Relaxed point defects in HfO2 (Pca21)

Each is one defect in a periodic cell, named by the atoms that it adds and removes. Nearby atoms may have rearranged, and its site needn't be the most stable one. Unless it was free, the lattice is the bulk crystal's, which may come from another functional.

Nb in place of one Hf atom (Hf31NbO64, charge -2, atomic moments summing to 1 μB), relaxed in HSE06:
96
Lattice="10.4936 0 0 5.2468 -10.0611 0 5.2468 0 -10.1195" pbc="T T T"
Hf 15.903 -8.881 -10.118
Hf 13.286 -6.202 -10.118
Hf 18.571 -6.228 -10.106
Hf 15.928 -3.854 -10.088
Hf 10.642 -3.82 -10.106
Hf 8.011 -1.089 -10.105
Hf 13.308 -1.148 -10.108
Nb 10.838 -8.902 -9.994
O 14.528 -9.908 -8.864
O 11.904 -5.224 -8.853
O 11.879 -0.203 -8.865
O 19.711 -9.888 -8.824
O 17.155 -5.243 -8.848
O 9.283 -4.845 -8.847
O 14.525 -4.848 -8.848
O 6.586 -0.426 -8.717
O 16.444 -7.902 -8.311
O 8.573 -7.199 -8.293
O 13.843 -7.216 -8.349
O 5.908 -2.936 -8.256
O 11.202 -2.868 -8.299
O 8.588 -2.211 -8.302
O 13.817 -2.207 -8.318
O 11.203 -7.875 -8.184
Hf 12.897 -8.92 -7.656
Hf 18.196 -8.908 -7.607
Hf 10.307 -6.191 -7.564
Hf 15.557 -6.215 -7.593
Hf 7.677 -3.859 -7.579
Hf 12.94 -3.874 -7.578
Hf 5.039 -1.184 -7.568
Hf 10.303 -1.189 -7.587
O 14.323 -9.897 -6.35
O 9.07 -9.883 -6.308
O 6.441 -5.228 -6.308
O 11.69 -5.205 -6.31
O 14.315 -4.858 -6.314
O 9.064 -4.844 -6.31
O 6.44 -0.183 -6.276
O 11.708 -0.198 -6.345
O 7.173 -7.89 -5.807
O 12.423 -7.877 -5.755
O 9.79 -7.199 -5.775
O 15.031 -7.216 -5.808
O 7.164 -2.854 -5.774
O 12.412 -2.852 -5.779
O 4.529 -2.199 -5.753
O 9.791 -2.18 -5.775
Hf 15.917 -8.896 -5.097
Hf 8.046 -6.214 -5.05
Hf 8.043 -1.162 -5.06
Hf 10.691 -8.867 -5.044
Hf 13.311 -6.222 -5.029
Hf 5.429 -3.871 -5.029
Hf 10.676 -3.846 -5.033
Hf 13.299 -1.178 -5.042
O 9.303 -9.889 -3.8
O 14.547 -9.87 -3.819
O 6.716 -5.188 -3.782
O 11.938 -5.2 -3.783
O 14.578 -4.871 -3.766
O 9.316 -4.845 -3.785
O 6.685 -0.174 -3.773
O 11.902 -0.177 -3.819
O 5.961 -7.86 -3.36
O 8.624 -7.223 -3.303
O 5.958 -2.828 -3.254
O 8.59 -2.175 -3.268
O 11.218 -7.872 -3.243
O 13.838 -7.215 -3.24
O 11.207 -2.842 -3.241
O 3.328 -2.174 -3.24
Hf 7.675 -8.862 -2.547
Hf 12.964 -8.894 -2.507
Hf 5.106 -6.259 -2.451
Hf 10.327 -6.201 -2.518
Hf 7.694 -3.828 -2.507
Hf 12.945 -3.844 -2.487
Hf 5.069 -1.156 -2.512
Hf 10.319 -1.147 -2.503
O 14.295 -9.945 -1.314
O 9.097 -9.809 -1.275
O 11.696 -5.21 -1.261
O 6.421 -5.119 -1.262
O 9.058 -4.85 -1.265
O 1.297 -0.237 -1.291
O 6.441 -0.169 -1.26
O 3.816 -4.824 -1.246
O 7.14 -7.685 -0.977
O 12.408 -7.895 -0.713
O 4.528 -7.175 -0.715
O 9.803 -7.185 -0.721
O 1.911 -2.857 -0.687
O 7.146 -2.814 -0.72
O 9.787 -2.197 -0.723
O 4.517 -2.144 -0.726

Nb in place of one Hf atom (Hf31NbO64, charge -3), loosely relaxed in HSE06:
96
Lattice="10.4936 0 0 5.2468 -10.0611 0 5.2468 0 -10.1195" pbc="T T T"
Hf 15.879 -3.895 -10.112
Hf 10.649 -3.82 -10.104
Hf 13.097 -6.405 -9.919
Nb 10.761 -8.365 -9.594
O 14.512 -9.864 -8.899
O 19.756 -9.875 -8.866
O 9.274 -4.836 -8.875
O 6.624 -0.168 -8.865
O 11.893 -0.173 -8.897
O 17.175 -5.233 -8.839
O 11.931 -5.097 -8.787
O 14.546 -4.857 -8.821
O 8.685 -7.289 -8.424
O 16.446 -7.878 -8.316
O 5.946 -2.861 -8.3
O 11.208 -2.812 -8.311
O 8.563 -2.165 -8.319
O 13.843 -2.165 -8.317
O 13.79 -7.138 -8.096
Hf 12.888 -8.884 -7.558
Hf 18.205 -8.915 -7.639
Hf 10.39 -6.226 -7.589
Hf 15.591 -6.183 -7.561
Hf 7.705 -3.849 -7.593
Hf 12.987 -3.819 -7.557
Hf 10.294 -1.157 -7.618
Hf 5.096 -1.133 -7.626
O 10.963 -8.2 -7.476
O 14.367 -9.881 -6.359
O 9.09 -4.846 -6.351
O 11.73 -0.197 -6.389
O 9.086 -9.881 -6.347
O 6.47 -5.206 -6.309
O 11.75 -5.24 -6.295
O 14.359 -4.81 -6.302
O 6.524 -0.293 -6.299
O 7.201 -7.877 -5.855
O 7.191 -2.881 -5.769
O 12.413 -2.857 -5.766
O 4.547 -2.176 -5.797
O 9.8 -2.188 -5.807
O 15.086 -7.163 -5.749
O 12.535 -7.96 -5.567
O 9.791 -7.105 -5.617
Hf 15.926 -8.893 -5.118
Hf 10.701 -8.845 -5.141
Hf 8.067 -1.177 -5.055
Hf 13.314 -1.163 -5.076
Hf 8.048 -6.205 -5.032
Hf 13.326 -6.192 -5.025
Hf 10.673 -3.871 -5.04
Hf 5.442 -3.833 -5.038
O 11.899 -0.161 -3.89
O 9.3 -9.877 -3.85
O 14.548 -9.87 -3.846
O 6.687 -5.184 -3.766
O 11.926 -5.194 -3.781
O 9.295 -4.857 -3.792
O 14.56 -4.845 -3.788
O 6.667 -0.181 -3.799
O 5.943 -7.866 -3.373
O 5.942 -2.826 -3.254
O 11.186 -2.846 -3.251
O 3.318 -2.169 -3.272
O 8.575 -2.213 -3.283
O 11.145 -7.892 -3.21
O 8.53 -7.201 -3.215
O 13.813 -7.173 -3.226
Hf 5.067 -1.136 -2.552
Hf 7.619 -8.92 -2.55
Hf 12.922 -8.87 -2.549
Hf 5.092 -6.227 -2.518
Hf 10.24 -6.227 -2.477
Hf 7.707 -3.859 -2.474
Hf 12.92 -3.832 -2.512
Hf 10.302 -1.142 -2.491
O 14.185 -10.01 -1.396
O 1.35 -0.37 -1.403
O 9.077 -9.827 -1.297
O 11.679 -5.246 -1.255
O 3.806 -4.809 -1.278
O 9.073 -4.823 -1.26
O 6.398 -0.163 -1.28
O 6.397 -5.176 -1.225
O 6.984 -7.855 -0.914
O 4.474 -7.184 -0.826
O 12.373 -7.869 -0.732
O 1.914 -2.911 -0.682
O 7.139 -2.814 -0.73
O 4.509 -2.151 -0.743
O 9.787 -2.199 -0.716
O 9.676 -7.215 -0.639
Hf 10.647 -8.881 -0.022
Hf 13.314 -6.187 -0.034
Hf 2.744 -1.132 -0.047
Hf 8.061 -1.145 -0.019

F in place of one O atom (FHf32O63, charge +1), loosely relaxed in HSE06:
96
Lattice="10.4936 0 0 5.2468 -10.0611 0 5.2468 0 -10.1195" pbc="T T T"
Hf 15.926 -8.887 -10.109
Hf 13.292 -6.214 -10.116
Hf 18.53 -6.211 -10.104
Hf 15.911 -3.857 -10.115
Hf 8.053 -1.183 -10.094
Hf 13.292 -1.191 -10.105
O 19.811 -9.862 -8.857
O 14.517 -4.856 -8.851
O 6.679 -0.083 -8.861
O 14.572 -9.89 -8.834
O 11.872 -5.254 -8.837
O 17.143 -5.209 -8.849
O 9.251 -4.803 -8.847
O 11.935 -0.177 -8.848
O 16.46 -7.87 -8.318
F 11.169 -7.85 -8.296
O 8.619 -7.198 -8.308
O 13.79 -7.231 -8.315
O 11.205 -2.87 -8.318
O 5.96 -2.823 -8.331
O 13.827 -2.174 -8.311
O 8.57 -2.149 -8.285
Hf 18.19 -8.872 -7.573
Hf 15.557 -6.205 -7.574
Hf 12.942 -3.858 -7.577
Hf 7.661 -3.83 -7.585
Hf 5.069 -1.168 -7.57
Hf 10.35 -1.196 -7.569
Hf 13.047 -8.94 -7.533
Hf 10.247 -6.078 -7.532
O 9.084 -9.87 -6.325
O 14.342 -9.897 -6.308
O 6.438 -5.207 -6.322
O 11.687 -5.19 -6.307
O 14.31 -4.858 -6.317
O 9.066 -4.838 -6.327
O 6.467 -0.174 -6.334
O 11.708 -0.171 -6.321
O 7.159 -7.876 -5.778
O 12.395 -7.874 -5.826
O 9.781 -7.2 -5.799
O 15.02 -7.229 -5.795
O 7.155 -2.856 -5.778
O 12.41 -2.84 -5.791
O 4.543 -2.175 -5.789
O 9.792 -2.178 -5.77
Hf 10.671 -8.88 -5.05
Hf 15.93 -8.884 -5.031
Hf 8.037 -6.211 -5.034
Hf 13.291 -6.215 -5.044
Hf 5.414 -3.854 -5.039
Hf 10.684 -3.836 -5.02
Hf 8.046 -1.197 -5.034
Hf 13.302 -1.174 -5.048
O 9.296 -9.878 -3.787
O 14.539 -9.89 -3.793
O 6.664 -5.217 -3.788
O 11.925 -5.211 -3.784
O 9.293 -4.857 -3.795
O 14.541 -4.859 -3.785
O 6.667 -0.18 -3.799
O 11.924 -0.181 -3.793
O 11.216 -7.876 -3.269
O 8.584 -7.213 -3.252
O 13.839 -7.222 -3.261
O 3.344 -2.185 -3.258
O 8.585 -2.192 -3.254
O 5.964 -7.893 -3.235
O 5.962 -2.855 -3.246
O 11.219 -2.857 -3.246
Hf 7.711 -8.89 -2.514
Hf 12.938 -8.886 -2.527
Hf 5.074 -6.215 -2.512
Hf 10.325 -6.206 -2.517
Hf 7.695 -3.864 -2.517
Hf 12.957 -3.857 -2.508
Hf 5.073 -1.181 -2.516
Hf 10.319 -1.195 -2.537
O 14.336 -9.881 -1.269
O 6.46 -5.22 -1.259
O 11.7 -5.213 -1.258
O 3.834 -4.867 -1.255
O 9.08 -4.852 -1.265
O 1.206 -0.208 -1.28
O 6.459 -0.186 -1.263
O 9.073 -9.887 -1.249
O 7.135 -7.898 -0.695
O 12.408 -7.884 -0.728
O 4.538 -7.221 -0.709
O 9.773 -7.22 -0.727
O 1.919 -2.857 -0.711
O 7.159 -2.861 -0.714
O 4.532 -2.184 -0.718
O 9.783 -2.176 -0.728
Hf 5.39 -8.953 -0.09
Hf 5.423 -3.86 0.001

F in place of one O atom (FHf32O63, atomic moments summing to 0.7 μB), relaxed in HSE06:
96
Lattice="10.4936 0 0 5.2468 -10.0611 0 5.2468 0 -10.1195" pbc="T T T"
Hf 15.92 -8.895 -10.112
Hf 13.277 -6.208 -10.11
Hf 10.672 -3.88 -10.107
Hf 15.915 -3.868 -10.113
Hf 8.051 -1.192 -10.074
Hf 13.296 -1.206 -10.1
O 19.83 -9.917 -8.861
O 11.887 -5.217 -8.868
O 17.137 -5.245 -8.858
O 14.527 -4.865 -8.85
O 11.941 -0.181 -8.852
O 6.689 -0.084 -8.857
O 14.574 -9.893 -8.83
O 9.222 -4.811 -8.846
O 8.646 -7.317 -8.446
O 16.45 -7.881 -8.323
F 11.171 -7.842 -8.292
O 13.789 -7.225 -8.31
O 11.201 -2.862 -8.315
O 5.974 -2.841 -8.334
O 8.575 -2.158 -8.269
O 13.834 -2.199 -8.313
Hf 18.187 -8.883 -7.58
Hf 15.565 -6.206 -7.579
Hf 7.682 -3.885 -7.573
Hf 12.931 -3.883 -7.585
Hf 5.082 -1.189 -7.572
Hf 10.344 -1.199 -7.556
Hf 13.036 -8.93 -7.535
Hf 10.138 -6.097 -7.46
O 9.088 -9.862 -6.325
O 14.341 -9.872 -6.309
O 6.436 -5.179 -6.328
O 11.716 -5.205 -6.31
O 14.324 -4.846 -6.323
O 6.468 -0.176 -6.336
O 11.714 -0.174 -6.32
O 9.164 -4.649 -6.23
O 7.145 -7.874 -5.804
O 12.396 -7.881 -5.818
O 9.788 -7.199 -5.759
O 15.022 -7.215 -5.794
O 7.15 -2.837 -5.773
O 12.418 -2.832 -5.798
O 4.541 -2.163 -5.784
O 9.828 -2.112 -5.726
Hf 8.059 -6.172 -5.095
Hf 13.281 -6.201 -5.063
Hf 10.677 -8.897 -5.042
Hf 15.938 -8.878 -5.04
Hf 5.415 -3.844 -5.038
Hf 10.704 -3.833 -5.023
Hf 8.056 -1.194 -5.036
Hf 13.299 -1.166 -5.048
O 9.299 -9.882 -3.781
O 14.54 -9.878 -3.785
O 6.652 -5.206 -3.807
O 11.92 -5.209 -3.784
O 9.295 -4.848 -3.765
O 14.527 -4.847 -3.795
O 6.668 -0.179 -3.8
O 11.928 -0.174 -3.789
O 11.212 -7.879 -3.27
O 8.58 -7.221 -3.254
O 13.829 -7.216 -3.276
O 3.339 -2.186 -3.256
O 5.963 -7.889 -3.248
O 5.958 -2.851 -3.241
O 11.224 -2.847 -3.226
O 8.578 -2.186 -3.246
Hf 7.707 -8.876 -2.509
Hf 12.937 -8.882 -2.534
Hf 5.073 -6.206 -2.541
Hf 10.306 -6.213 -2.521
Hf 7.696 -3.878 -2.526
Hf 12.951 -3.861 -2.507
Hf 5.066 -1.185 -2.505
Hf 10.316 -1.187 -2.535
O 14.321 -9.883 -1.26
O 6.453 -5.225 -1.276
O 11.692 -5.213 -1.266
O 3.837 -4.866 -1.26
O 9.069 -4.856 -1.25
O 1.185 -0.201 -1.27
O 6.452 -0.191 -1.264
O 9.061 -9.893 -1.241
O 12.388 -7.883 -0.755
O 4.538 -7.233 -0.768
O 7.129 -7.898 -0.69
O 9.765 -7.228 -0.728
O 1.922 -2.86 -0.706
O 7.154 -2.866 -0.72
O 4.532 -2.188 -0.709
O 9.783 -2.188 -0.732
Hf 5.374 -8.944 -0.074
Hf 13.292 -6.229 -0.005

F in place of one O atom (FHf32O63, charge -1), relaxed in HSE06:
96
Lattice="10.4936 0 0 5.2468 -10.0611 0 5.2468 0 -10.1195" pbc="T T T"
Hf 15.915 -8.89 -10.111
Hf 13.257 -6.236 -10.09
Hf 18.554 -6.203 -10.095
Hf 10.668 -3.854 -10.074
Hf 15.919 -3.838 -10.084
Hf 8.071 -1.158 -10.103
O 14.573 -9.921 -8.894
O 19.784 -9.824 -8.916
O 11.934 -0.175 -8.862
O 6.638 -0.067 -8.883
F 11.301 -7.562 -8.793
O 17.169 -5.209 -8.842
O 11.959 -5.136 -8.845
O 9.295 -4.862 -8.834
O 14.557 -4.854 -8.839
O 16.454 -7.882 -8.307
O 8.619 -7.221 -8.287
O 13.768 -7.213 -8.267
O 5.98 -2.805 -8.315
O 11.215 -2.824 -8.305
O 8.577 -2.174 -8.312
O 13.853 -2.151 -8.335
Hf 18.195 -8.894 -7.587
Hf 15.552 -6.214 -7.572
Hf 7.687 -3.847 -7.575
Hf 12.971 -3.829 -7.586
Hf 10.319 -1.158 -7.588
Hf 5.103 -1.058 -7.589
Hf 12.845 -8.871 -7.448
Hf 10.274 -6.249 -7.44
O 9.052 -9.922 -6.342
O 14.338 -9.873 -6.339
O 6.448 -5.228 -6.323
O 11.723 -5.24 -6.302
O 9.09 -4.853 -6.324
O 14.334 -4.835 -6.316
O 6.577 -0.395 -6.264
O 11.703 -0.182 -6.342
O 7.183 -7.894 -5.779
O 15.058 -7.189 -5.771
O 12.41 -2.866 -5.783
O 4.549 -2.183 -5.791
O 9.8 -2.186 -5.779
O 7.21 -2.937 -5.733
O 12.511 -7.912 -5.632
O 9.766 -7.122 -5.641
Hf 10.707 -8.884 -5.191
Hf 15.913 -8.893 -5.072
Hf 5.431 -3.838 -5.053
Hf 13.302 -1.193 -5.054
Hf 8.019 -6.192 -5.016
Hf 13.321 -6.176 -5.016
Hf 10.68 -3.869 -5.045
Hf 8.064 -1.196 -5.043
O 9.276 -9.875 -3.835
O 14.532 -9.885 -3.817
O 6.652 -5.213 -3.764
O 11.921 -5.202 -3.773
O 9.283 -4.829 -3.777
O 14.546 -4.837 -3.779
O 6.66 -0.177 -3.788
O 11.898 -0.198 -3.827
O 5.947 -7.896 -3.277
O 11.213 -2.858 -3.261
O 5.958 -2.84 -3.25
O 3.335 -2.18 -3.253
O 11.199 -7.858 -3.225
O 8.555 -7.18 -3.219
O 13.839 -7.188 -3.234
O 8.581 -2.19 -3.225
Hf 7.715 -8.896 -2.579
Hf 10.311 -1.193 -2.563
Hf 12.9 -8.856 -2.55
Hf 5.077 -6.213 -2.516
Hf 10.307 -6.209 -2.504
Hf 7.684 -3.861 -2.497
Hf 12.947 -3.849 -2.497
Hf 5.075 -1.147 -2.549
O 9.077 -9.874 -1.291
O 14.331 -9.883 -1.311
O 1.219 -0.222 -1.313
O 6.454 -0.178 -1.268
O 6.429 -5.214 -1.236
O 11.687 -5.201 -1.246
O 3.821 -4.856 -1.248
O 9.045 -4.856 -1.236
O 7.162 -7.897 -0.825
O 4.51 -7.236 -0.769
O 12.412 -7.88 -0.709
O 9.778 -7.204 -0.688
O 1.923 -2.846 -0.712
O 7.159 -2.844 -0.718
O 4.536 -2.176 -0.728
O 9.795 -2.171 -0.735
Hf 5.399 -8.949 -0.156
Hf 8.051 -1.174 -0.004

Te in place of one Hf atom (Hf31O64Te, charge +2), loosely relaxed in r2SCAN:
96
Lattice="10.4936 0 0 5.2468 -10.0611 0 5.2468 0 -10.1195" pbc="T T T"
Hf 15.914 -8.875 -10.096
Hf 18.483 -6.235 -10.062
Hf 13.329 -6.142 -10.08
Hf 10.683 -3.899 -10.115
Hf 8.121 -1.254 -10.071
Te 10.849 -8.828 -9.968
O 19.961 -9.818 -9.019
O 6.74 -0.056 -8.911
O 14.609 -9.897 -8.834
O 11.914 -5.21 -8.829
O 17.161 -5.203 -8.843
O 9.287 -4.828 -8.838
O 14.537 -4.818 -8.849
O 12.002 -0.132 -8.832
O 11.233 -2.828 -8.355
O 11.207 -7.866 -8.338
O 16.459 -7.841 -8.318
O 8.597 -7.189 -8.288
O 13.839 -7.187 -8.299
O 5.996 -2.814 -8.347
O 8.602 -2.161 -8.287
O 13.848 -2.117 -8.306
Hf 15.574 -6.18 -7.559
Hf 7.702 -3.851 -7.569
Hf 12.95 -3.818 -7.567
Hf 5.093 -1.206 -7.558
Hf 10.381 -1.179 -7.552
Hf 13.062 -8.862 -7.514
Hf 18.174 -8.818 -7.537
Hf 10.306 -6.134 -7.54
O 9.083 -9.874 -6.392
O 6.484 -0.173 -6.365
O 14.352 -9.876 -6.311
O 6.458 -5.205 -6.313
O 11.699 -5.184 -6.304
O 9.078 -4.839 -6.314
O 14.321 -4.832 -6.312
O 11.703 -0.162 -6.285
O 7.15 -7.875 -5.76
O 12.398 -7.861 -5.809
O 9.775 -7.207 -5.79
O 15.023 -7.214 -5.784
O 7.144 -2.848 -5.796
O 12.397 -2.822 -5.8
O 4.541 -2.162 -5.793
O 9.788 -2.18 -5.788
Hf 10.665 -8.886 -5.073
Hf 8.04 -1.182 -5.061
Hf 13.279 -1.161 -5.055
Hf 15.899 -8.88 -5.015
Hf 8.045 -6.203 -5.037
Hf 13.288 -6.194 -5.036
Hf 5.41 -3.849 -5.043
Hf 10.668 -3.835 -5.015
O 9.264 -9.859 -3.817
O 14.517 -9.886 -3.82
O 6.644 -5.232 -3.787
O 11.922 -5.218 -3.778
O 9.285 -4.87 -3.79
O 14.539 -4.855 -3.782
O 6.636 -0.207 -3.813
O 11.91 -0.216 -3.733
O 11.183 -7.882 -3.287
O 3.332 -2.203 -3.286
O 8.575 -2.221 -3.3
O 5.969 -7.893 -3.233
O 8.558 -7.209 -3.23
O 13.844 -7.23 -3.247
O 5.953 -2.869 -3.249
O 11.2 -2.869 -3.228
Hf 5.091 -6.215 -2.561
Hf 7.703 -8.894 -2.544
Hf 12.916 -8.906 -2.537
Hf 10.328 -6.215 -2.519
Hf 7.697 -3.872 -2.53
Hf 12.948 -3.869 -2.514
Hf 5.05 -1.188 -2.545
Hf 10.236 -1.188 -2.522
O 14.13 -10.024 -1.369
O 8.974 -9.942 -1.266
O 9.084 -4.841 -1.259
O 6.464 -5.283 -1.25
O 11.69 -5.216 -1.246
O 3.834 -4.996 -1.244
O 6.339 -0.188 -1.248
O 0.984 -0.017 -1.216
O 12.395 -7.875 -0.74
O 9.737 -7.235 -0.737
O 7.149 -2.885 -0.745
O 1.908 -2.824 -0.748
O 4.522 -2.252 -0.749
O 9.765 -2.203 -0.734
O 7.161 -7.928 -0.592
O 4.598 -7.425 -0.642
Hf 10.665 -3.842 -0.013
Hf 8 -1.201 -0.032

Te in place of one Hf atom (Hf31O64Te), loosely relaxed in r2SCAN:
96
Lattice="10.4936 0 0 5.2468 -10.0611 0 5.2468 0 -10.1195" pbc="T T T"
Hf 13.319 -6.163 -10.101
Hf 18.506 -6.183 -10.102
Hf 15.918 -3.851 -10.11
Hf 13.274 -1.176 -10.115
Te 10.728 -8.737 -10.036
O 14.538 -9.872 -8.855
O 14.53 -4.852 -8.851
O 11.887 -0.191 -8.862
O 19.711 -9.887 -8.805
O 11.898 -5.223 -8.849
O 17.149 -5.216 -8.837
O 9.269 -4.816 -8.849
O 6.691 -0.18 -8.833
O 11.202 -7.86 -8.312
O 16.451 -7.881 -8.304
O 8.582 -7.196 -8.301
O 13.821 -7.209 -8.3
O 5.946 -2.853 -8.297
O 11.2 -2.862 -8.321
O 8.573 -2.163 -8.294
O 13.823 -2.195 -8.298
Hf 12.994 -8.908 -7.559
Hf 18.183 -8.894 -7.587
Hf 15.568 -6.207 -7.571
Hf 10.283 -6.142 -7.561
Hf 12.938 -3.855 -7.574
Hf 7.687 -3.836 -7.581
Hf 5.061 -1.17 -7.581
Hf 10.327 -1.181 -7.598
O 9.077 -9.866 -6.303
O 14.336 -9.879 -6.326
O 6.445 -5.217 -6.315
O 11.686 -5.209 -6.31
O 9.066 -4.84 -6.32
O 14.313 -4.85 -6.32
O 6.454 -0.18 -6.324
O 11.702 -0.186 -6.343
O 7.161 -7.888 -5.766
O 12.407 -7.885 -5.785
O 9.786 -7.201 -5.784
O 15.03 -7.207 -5.769
O 7.158 -2.857 -5.774
O 12.407 -2.857 -5.775
O 4.54 -2.173 -5.781
O 9.791 -2.177 -5.787
Hf 10.661 -8.888 -5.057
Hf 15.917 -8.894 -5.052
Hf 5.414 -3.855 -5.055
Hf 8.05 -1.184 -5.05
Hf 13.288 -1.176 -5.058
Hf 8.041 -6.215 -5.043
Hf 13.284 -6.207 -5.04
Hf 10.661 -3.843 -5.029
O 9.284 -9.882 -3.79
O 14.536 -9.876 -3.816
O 6.657 -5.225 -3.792
O 11.915 -5.218 -3.784
O 9.287 -4.861 -3.793
O 14.535 -4.844 -3.799
O 6.658 -0.199 -3.799
O 11.908 -0.172 -3.843
O 11.193 -7.889 -3.257
O 3.328 -2.177 -3.25
O 8.589 -2.205 -3.283
O 5.952 -7.902 -3.208
O 8.572 -7.216 -3.24
O 13.834 -7.206 -3.228
O 5.952 -2.865 -3.248
O 11.199 -2.862 -3.232
Hf 7.712 -8.94 -2.542
Hf 12.939 -8.905 -2.535
Hf 5.088 -6.188 -2.543
Hf 10.321 -6.212 -2.523
Hf 7.703 -3.858 -2.532
Hf 12.946 -3.853 -2.512
Hf 5.081 -1.175 -2.524
Hf 10.319 -1.161 -2.501
O 14.208 -10.004 -1.357
O 1.358 -0.336 -1.36
O 9.111 -9.85 -1.259
O 6.475 -5.224 -1.266
O 11.699 -5.231 -1.258
O 3.836 -4.842 -1.271
O 9.087 -4.829 -1.264
O 6.419 -0.18 -1.264
O 7.195 -7.901 -0.681
O 12.438 -7.891 -0.713
O 9.79 -7.19 -0.711
O 1.942 -2.91 -0.675
O 7.158 -2.86 -0.733
O 4.539 -2.177 -0.724
O 9.8 -2.18 -0.701
O 4.586 -7.082 -0.641
Hf 10.664 -8.887 0.001
Hf 5.417 -3.862 -0.005
Hf 2.798 -1.173 -0.019

Te in place of one Hf atom (Hf31O64Te, charge -2), loosely relaxed in r2SCAN:
96
Lattice="10.4936 0 0 5.2468 -10.0611 0 5.2468 0 -10.1195" pbc="T T T"
Hf 13.266 -6.166 -10.109
Hf 15.907 -3.835 -10.104
Te 10.769 -8.405 -10.008
O 14.532 -9.874 -8.885
O 14.521 -4.87 -8.863
O 9.262 -4.849 -8.89
O 11.86 -0.201 -8.894
O 19.662 -9.899 -8.84
O 11.89 -5.216 -8.827
O 17.139 -5.218 -8.847
O 6.7 -0.13 -8.826
O 16.429 -7.889 -8.301
O 8.6 -7.221 -8.333
O 13.717 -7.218 -8.276
O 11.197 -2.865 -8.323
O 5.954 -2.841 -8.299
O 8.577 -2.177 -8.315
O 13.838 -2.215 -8.321
Hf 18.192 -8.926 -7.635
Hf 15.557 -6.207 -7.589
Hf 7.711 -3.855 -7.603
Hf 12.943 -3.856 -7.585
Hf 10.315 -1.179 -7.632
Hf 5.076 -1.105 -7.639
Hf 12.956 -8.932 -7.477
Hf 10.318 -6.298 -7.515
O 11.057 -8.173 -7.24
O 9.091 -4.872 -6.364
O 11.721 -0.201 -6.389
O 9.087 -9.874 -6.34
O 14.376 -9.901 -6.348
O 11.722 -5.272 -6.299
O 6.444 -5.227 -6.341
O 14.334 -4.835 -6.347
O 6.535 -0.345 -6.289
O 7.193 -7.894 -5.8
O 15.066 -7.177 -5.792
O 7.207 -2.922 -5.755
O 12.411 -2.877 -5.782
O 4.545 -2.167 -5.813
O 9.798 -2.197 -5.809
O 12.635 -8.032 -5.451
O 9.771 -7.073 -5.542
Hf 10.726 -8.835 -5.164
Hf 15.927 -8.893 -5.1
Hf 10.659 -3.869 -5.05
Hf 5.423 -3.826 -5.092
Hf 13.304 -1.169 -5.097
Hf 8.013 -6.201 -5.027
Hf 13.3 -6.193 -5.028
Hf 8.058 -1.197 -5.049
O 11.894 -0.161 -3.908
O 9.282 -9.851 -3.848
O 14.548 -9.859 -3.85
O 6.643 -5.18 -3.796
O 11.902 -5.2 -3.782
O 9.263 -4.816 -3.794
O 14.522 -4.807 -3.841
O 6.65 -0.195 -3.797
O 5.948 -7.866 -3.303
O 5.936 -2.834 -3.267
O 11.177 -2.838 -3.256
O 8.582 -2.192 -3.277
O 3.322 -2.15 -3.28
O 11.154 -7.889 -3.205
O 8.524 -7.164 -3.187
O 13.825 -7.137 -3.214
Hf 7.698 -8.951 -2.604
Hf 12.932 -8.872 -2.577
Hf 5.073 -6.152 -2.601
Hf 5.081 -1.124 -2.559
Hf 10.284 -6.212 -2.531
Hf 7.689 -3.827 -2.529
Hf 12.913 -3.804 -2.528
Hf 10.325 -1.115 -2.488
O 1.446 -0.411 -1.452
O 14.144 -10.042 -1.434
O 9.125 -9.803 -1.294
O 6.437 -5.209 -1.258
O 11.679 -5.211 -1.267
O 3.816 -4.765 -1.314
O 9.053 -4.812 -1.261
O 6.401 -0.161 -1.279
O 7.236 -7.854 -0.845
O 4.465 -7.031 -0.842
O 12.423 -7.88 -0.71
O 9.79 -7.149 -0.67
O 1.934 -2.91 -0.665
O 7.144 -2.847 -0.732
O 9.806 -2.169 -0.708
O 4.527 -2.143 -0.737
Hf 10.653 -8.874 -0.027
Hf 13.249 -6.14 -0.031
Hf 5.383 -3.845 -0.006
Hf 2.78 -1.124 -0.043
Hf 8.036 -1.143 -0.023
